Relaxed structures: I4/mcm Ni2B(211) on P63/mmc Cr2AlC(10-10)

4 cells of Ni2B(211) on 3 of Cr2AlC(10-10), with [1-1-1] along [1-210]; the film is strained by +4.5% and −2.0% in the plane and −0.7% along its normal. The learned potential PET-MAD placed the film on the substrate, for up to three pairs of terminations. DFT then relaxed up to 6 Å on each side of the interface, with the rest of the substrate held and the rest of the film rigid, and the same atoms of each slab alone.

The interface (30 Al, 48 B, 30 C, 60 Cr and 96 Ni atoms), relaxed in r2SCAN+rVV10:
264
Lattice="-8.4727 0 0 -2.8242 -12.6033 0 0 0 38.4" pbc="T T F"
Al -8.471 -3.151 7.284
Al -5.647 -3.151 7.284
Al -2.823 -3.151 7.284
Cr -7.059 -5.188 8.174
Cr -4.234 -5.188 8.174
Cr -1.41 -5.188 8.174
Cr -7.06 -1.117 8.177
Cr -4.236 -1.117 8.177
Cr -1.412 -1.117 8.177
C -8.473 -12.517 8.624
C -5.649 -12.517 8.624
C -2.825 -12.517 8.624
C -8.471 -6.388 8.621
C -5.647 -6.388 8.621
C -2.823 -6.388 8.621
Cr -9.884 -11.583 9.572
Cr -7.059 -11.583 9.572
Cr -4.235 -11.583 9.572
Cr -9.883 -7.32 9.573
Cr -7.059 -7.32 9.573
Cr -4.234 -7.32 9.573
Al -7.059 -3.152 9.638
Al -4.235 -3.152 9.638
Al -1.411 -3.152 9.638
Al -8.473 -9.451 10.236
Al -5.649 -9.451 10.236
Al -2.824 -9.451 10.236
Cr -8.472 -5.26 10.361
Cr -5.648 -5.26 10.361
Cr -2.824 -5.26 10.361
Cr -8.469 -1.04 10.362
Cr -5.645 -1.04 10.362
Cr -2.821 -1.04 10.362
C -9.883 -12.565 11.176
C -7.059 -12.565 11.176
C -4.234 -12.565 11.176
C -9.884 -6.341 11.177
C -7.06 -6.341 11.177
C -4.236 -6.341 11.177
Cr -8.472 -11.505 11.998
Cr -5.647 -11.505 11.998
Cr -2.823 -11.505 11.998
Cr -8.471 -7.397 11.998
Cr -5.647 -7.397 11.998
Cr -2.823 -7.397 11.998
Al -8.473 -3.154 12.012
Al -5.649 -3.154 12.012
Al -2.824 -3.154 12.012
Al -9.885 -9.455 12.775
Al -7.061 -9.455 12.775
Al -4.236 -9.455 12.775
Cr -7.059 -5.239 12.797
Cr -4.235 -5.239 12.797
Cr -1.411 -5.239 12.797
Cr -7.058 -1.06 12.795
Cr -4.234 -1.06 12.795
Cr -1.409 -1.06 12.795
C -8.473 -6.302 13.596
C -5.648 -6.302 13.596
C -2.824 -6.302 13.596
C -5.648 0 13.596
C -2.824 0 13.596
C 0 0 13.596
Cr -7.057 -11.558 14.448
Cr -4.239 -11.556 14.433
Cr -9.884 -11.549 14.438
Cr -9.883 -7.363 14.425
Cr -7.054 -7.356 14.42
Cr -4.236 -7.357 14.421
Al -7.054 -3.144 14.449
Al -4.235 -3.144 14.439
Al -1.411 -3.147 14.454
Al -8.444 -9.459 15.137
Al -2.847 -9.456 15.133
Al -5.644 -9.456 15.162
Cr -8.462 -5.204 15.194
Cr -5.641 -5.206 15.203
Cr -2.828 -5.208 15.199
Cr -8.47 -1.091 15.209
Cr -5.642 -1.079 15.228
Cr -2.828 -1.088 15.225
C -7.044 -6.253 16.033
C -4.24 -6.258 16.041
C -1.407 -6.248 16.02
C -4.234 -0.051 16.088
C -1.421 -0.055 16.055
C -7.049 -0.047 16.059
Cr -2.828 -11.595 16.837
Cr -8.457 -7.311 16.826
Cr -2.821 -7.319 16.84
Cr -8.467 -11.607 16.938
Cr -5.645 -11.617 16.914
Cr -5.645 -7.302 16.876
Al -8.464 -3.143 16.965
Al -5.627 -3.142 16.961
Al -2.839 -3.145 16.975
Al -9.876 -9.459 17.342
Al -7.024 -9.453 17.454
Al -4.257 -9.452 17.466
Cr -7.035 -5.195 17.632
Cr -4.231 -5.216 17.646
Cr -1.408 -5.184 17.605
Cr -7.053 -1.101 17.66
Cr -4.236 -1.086 17.72
Cr -1.423 -1.099 17.675
C -8.45 -6.108 18.502
C -2.801 -6.146 18.528
C -8.483 -0.179 18.517
C -5.642 -6.103 18.66
C -5.684 -0.247 18.748
C -2.786 -0.198 18.711
Cr -9.822 -7.246 19.024
Cr -9.988 -11.613 19.132
Cr -7.06 -11.648 19.231
Cr -4.131 -11.563 19.171
Cr -7.09 -7.265 19.166
Cr -4.206 -7.249 19.203
Al -8.535 -9.49 19.506
Al -2.695 -9.294 19.503
Al -5.685 -9.402 19.709
Ni -5.723 -5.011 20.395
Ni -2.342 -1.153 20.518
Ni -6.329 -1.113 20.523
B -7.687 -4.454 20.797
B -3.487 -4.51 20.821
B -2.79 -10.921 20.901
Ni -1.448 -4.88 20.877
Ni -8.712 -2.729 20.944
Ni -4.489 -2.82 20.996
B -7.072 -10.733 21.055
Ni -5.703 -7.496 21.133
Ni -9.085 -11.044 21.24
Ni -9.969 -7.69 21.176
Ni -5.079 -11.127 21.253
B -6.555 -3.088 21.343
Ni -3.826 -9.039 21.422
Ni -3.512 -6.387 21.442
Ni -7.856 -6.335 21.422
B -2.353 -3.091 21.383
Ni -0.109 -0.211 21.416
Ni -7.797 -8.832 21.473
Ni -4.321 -0.146 21.609
B -10.271 -9.53 21.771
B -5.882 -9.329 21.971
B -5.521 -1.639 22.389
B -1.294 -1.624 22.367
B -8.749 -7.675 22.83
B -4.583 -7.711 22.815
Ni -7.627 -4.374 22.791
Ni -3.395 -4.407 22.828
Ni -2.744 -10.854 22.922
Ni -7.53 -1.891 22.912
Ni -3.301 -1.889 22.933
Ni -6.961 -10.733 23.003
Ni -5.562 -5.883 23.009
Ni -4.883 -12.452 23.145
Ni -9.164 -12.435 23.14
Ni -1.362 -5.982 23.08
Ni -2.572 -8.1 23.241
Ni -6.685 -8 23.335
Ni -1.259 -3.434 23.325
Ni -5.491 -3.416 23.373
Ni -9.082 -9.725 23.471
Ni -4.773 -9.775 23.569
B -7.698 -6.251 23.585
B -3.483 -6.295 23.602
B -8.44 -0.165 23.559
B -4.161 -0.076 23.651
B -10.072 -11.202 24.616
B -5.832 -11.22 24.644
B -6.547 -4.84 24.558
B -2.304 -4.844 24.578
Ni -5.265 -1.472 24.713
Ni -1.034 -1.504 24.706
Ni -8.816 -7.729 24.809
Ni -4.587 -7.715 24.816
Ni -3.754 -11.522 25.049
Ni -8.697 -5.132 25.03
Ni -4.475 -5.144 25.037
Ni -7.492 -3.057 25.036
Ni -3.263 -3.066 25.043
Ni -8.027 -11.501 25.055
Ni -6.833 -9.422 25.148
Ni -2.589 -9.429 25.131
Ni -2.432 -6.771 25.381
Ni -6.671 -6.745 25.401
Ni -7.379 -0.518 25.369
Ni -3.124 -0.525 25.383
B -8.927 -9.686 25.546
B -4.691 -9.686 25.546
B -5.397 -3.384 25.546
B -1.161 -3.384 25.546
B -7.759 -8.215 26.538
B -3.523 -8.215 26.538
B -8.465 -1.913 26.538
B -4.229 -1.913 26.538
Ni -10.017 -11.101 26.695
Ni -5.781 -11.101 26.695
Ni -6.487 -4.8 26.695
Ni -2.251 -4.8 26.695
Ni -9.873 -8.51 26.977
Ni -5.636 -8.51 26.977
Ni -8.697 -6.426 27.019
Ni -4.46 -6.426 27.019
Ni -6.342 -2.208 26.977
Ni -2.106 -2.208 26.977
Ni -5.166 -0.124 27.019
Ni -0.93 -0.124 27.019
Ni -7.868 -10.147 27.314
Ni -3.631 -10.147 27.314
Ni -8.574 -3.845 27.314
Ni -4.337 -3.845 27.314
B -6.627 -6.741 27.457
B -2.391 -6.741 27.457
B -7.333 -0.439 27.457
B -3.097 -0.439 27.457
B -8.941 -11.537 28.487
B -4.704 -11.537 28.487
B -5.41 -5.236 28.487
B -1.174 -5.236 28.487
Ni -7.648 -8.169 28.631
Ni -3.411 -8.169 28.631
Ni -8.354 -1.867 28.631
Ni -4.117 -1.867 28.631
Ni -11.061 -11.868 28.931
Ni -6.824 -11.868 28.931
Ni -9.876 -9.765 28.946
Ni -5.64 -9.765 28.946
Ni -7.53 -5.567 28.931
Ni -3.294 -5.567 28.931
Ni -6.346 -3.463 28.946
Ni -2.109 -3.463 28.946
Ni -9.749 -7.173 29.153
Ni -5.512 -7.173 29.153
Ni -6.218 -0.871 29.153
Ni -1.982 -0.871 29.153
B -7.845 -10.11 29.391
B -3.609 -10.11 29.391
B -8.551 -3.809 29.391
B -4.315 -3.809 29.391
Ni -8.888 -11.518 30.564
Ni -4.652 -11.518 30.564
B -6.493 -8.471 30.597
B -2.257 -8.471 30.597
Ni -9.594 -5.216 30.564
Ni -5.358 -5.216 30.564
B -7.199 -2.17 30.597
B -2.963 -2.17 30.597
Ni -8.718 -8.887 30.869
Ni -4.481 -8.887 30.869
Ni -7.466 -6.799 30.948
Ni -3.23 -6.799 30.948
Ni -5.188 -2.586 30.869
Ni -0.951 -2.586 30.869
Ni -8.172 -0.498 30.948
Ni -3.936 -0.498 30.948
Ni -6.752 -10.381 31.02
Ni -2.516 -10.381 31.02
Ni -7.458 -4.079 31.02
Ni -3.222 -4.079 31.02
B -9.597 -7.105 31.15
B -5.361 -7.105 31.15
B -6.066 -0.804 31.15
B -1.83 -0.804 31.15

The strained slab of I4/mcm Ni2B(211) alone (48 B and 96 Ni atoms), relaxed in r2SCAN+rVV10:
144
Lattice="-8.4727 0 0 -2.8242 -12.6033 0 0 0 24" pbc="T T F"
B -7.04 -10.785 6.899
B -2.803 -10.785 6.898
B -7.746 -4.483 6.898
B -3.51 -4.483 6.898
Ni -9.904 -7.515 7.019
Ni -5.667 -7.516 7.019
Ni -6.374 -1.214 7.019
Ni -2.138 -1.214 7.019
Ni -9.171 -11.108 7.086
Ni -4.934 -11.107 7.087
Ni -5.641 -4.806 7.087
Ni -1.404 -4.807 7.086
Ni -7.937 -9 7.161
Ni -3.699 -9 7.161
Ni -8.643 -2.698 7.161
Ni -4.406 -2.698 7.161
B -10.154 -9.426 7.432
B -5.918 -9.425 7.435
B -6.624 -3.124 7.433
B -2.388 -3.124 7.431
Ni -7.774 -6.371 7.489
Ni -3.538 -6.371 7.489
Ni -8.48 -0.07 7.489
Ni -4.244 -0.069 7.489
B -8.823 -7.792 8.654
B -4.587 -7.792 8.654
B -5.293 -1.49 8.654
B -1.056 -1.49 8.655
Ni -6.898 -10.725 8.88
Ni -2.662 -10.725 8.879
Ni -7.604 -4.423 8.879
Ni -3.367 -4.423 8.879
Ni -9.122 -12.325 9.099
Ni -4.885 -12.325 9.099
Ni -6.779 -8.131 9.078
Ni -2.543 -8.131 9.078
Ni -5.591 -6.024 9.099
Ni -1.355 -6.024 9.099
Ni -7.484 -1.83 9.078
Ni -3.249 -1.829 9.078
Ni -9 -9.729 9.386
Ni -4.763 -9.729 9.385
Ni -5.469 -3.427 9.386
Ni -1.233 -3.427 9.386
B -7.719 -6.359 9.561
B -3.483 -6.359 9.561
B -8.425 -0.057 9.561
B -4.189 -0.057 9.561
B -10.025 -11.152 10.588
B -5.789 -11.152 10.588
B -6.495 -4.851 10.587
B -2.259 -4.851 10.588
Ni -8.8 -7.752 10.723
Ni -4.564 -7.752 10.722
Ni -5.27 -1.45 10.722
Ni -1.034 -1.45 10.723
Ni -7.962 -11.464 11.019
Ni -3.725 -11.463 11.019
Ni -8.668 -5.162 11.019
Ni -4.431 -5.162 11.019
Ni -6.778 -9.382 11.058
Ni -2.542 -9.382 11.058
Ni -7.484 -3.08 11.058
Ni -3.248 -3.08 11.058
Ni -6.648 -6.79 11.336
Ni -2.411 -6.79 11.336
Ni -7.354 -0.489 11.336
Ni -3.118 -0.489 11.336
B -8.89 -9.681 11.507
B -4.653 -9.681 11.507
B -5.359 -3.38 11.507
B -1.123 -3.38 11.507
B -7.722 -8.21 12.499
B -3.485 -8.21 12.499
B -8.428 -1.909 12.499
B -4.191 -1.909 12.499
Ni -9.98 -11.097 12.656
Ni -5.743 -11.097 12.656
Ni -6.449 -4.795 12.656
Ni -2.213 -4.795 12.656
Ni -9.835 -8.506 12.938
Ni -5.599 -8.506 12.938
Ni -6.305 -2.204 12.938
Ni -2.068 -2.204 12.938
Ni -8.659 -6.421 12.979
Ni -4.423 -6.421 12.979
Ni -5.129 -0.12 12.979
Ni -0.892 -0.12 12.979
Ni -7.83 -10.143 13.275
Ni -3.594 -10.143 13.275
Ni -8.536 -3.841 13.275
Ni -4.3 -3.841 13.275
B -6.59 -6.736 13.417
B -2.354 -6.736 13.417
B -7.296 -0.435 13.417
B -3.06 -0.435 13.417
B -8.903 -11.533 14.447
B -4.667 -11.533 14.447
B -9.609 -5.231 14.447
B -5.373 -5.231 14.447
Ni -7.61 -8.165 14.592
Ni -3.374 -8.165 14.592
Ni -8.316 -1.863 14.592
Ni -4.08 -1.863 14.592
Ni -11.023 -11.864 14.891
Ni -6.787 -11.864 14.891
Ni -9.838 -9.761 14.906
Ni -5.602 -9.761 14.906
Ni -7.493 -5.562 14.891
Ni -3.257 -5.562 14.891
Ni -6.308 -3.459 14.906
Ni -2.072 -3.459 14.906
Ni -9.711 -7.168 15.113
Ni -5.475 -7.168 15.113
Ni -6.181 -0.867 15.113
Ni -1.945 -0.867 15.113
B -7.808 -10.106 15.352
B -3.571 -10.106 15.352
B -8.514 -3.804 15.352
B -4.277 -3.804 15.352
Ni -8.851 -11.513 16.524
Ni -4.614 -11.513 16.524
Ni -9.557 -5.212 16.524
Ni -5.32 -5.212 16.524
B -6.455 -8.467 16.557
B -2.219 -8.467 16.557
B -7.161 -2.165 16.557
B -2.925 -2.165 16.557
Ni -8.68 -8.883 16.829
Ni -4.444 -8.883 16.829
Ni -5.15 -2.581 16.829
Ni -0.914 -2.581 16.829
Ni -7.429 -6.795 16.908
Ni -3.192 -6.795 16.908
Ni -8.135 -0.493 16.908
Ni -3.899 -0.493 16.908
Ni -6.715 -10.377 16.98
Ni -2.478 -10.377 16.98
Ni -7.421 -4.075 16.98
Ni -3.184 -4.075 16.98
B -9.559 -7.101 17.111
B -5.323 -7.101 17.111
B -6.029 -0.799 17.111
B -1.793 -0.799 17.111
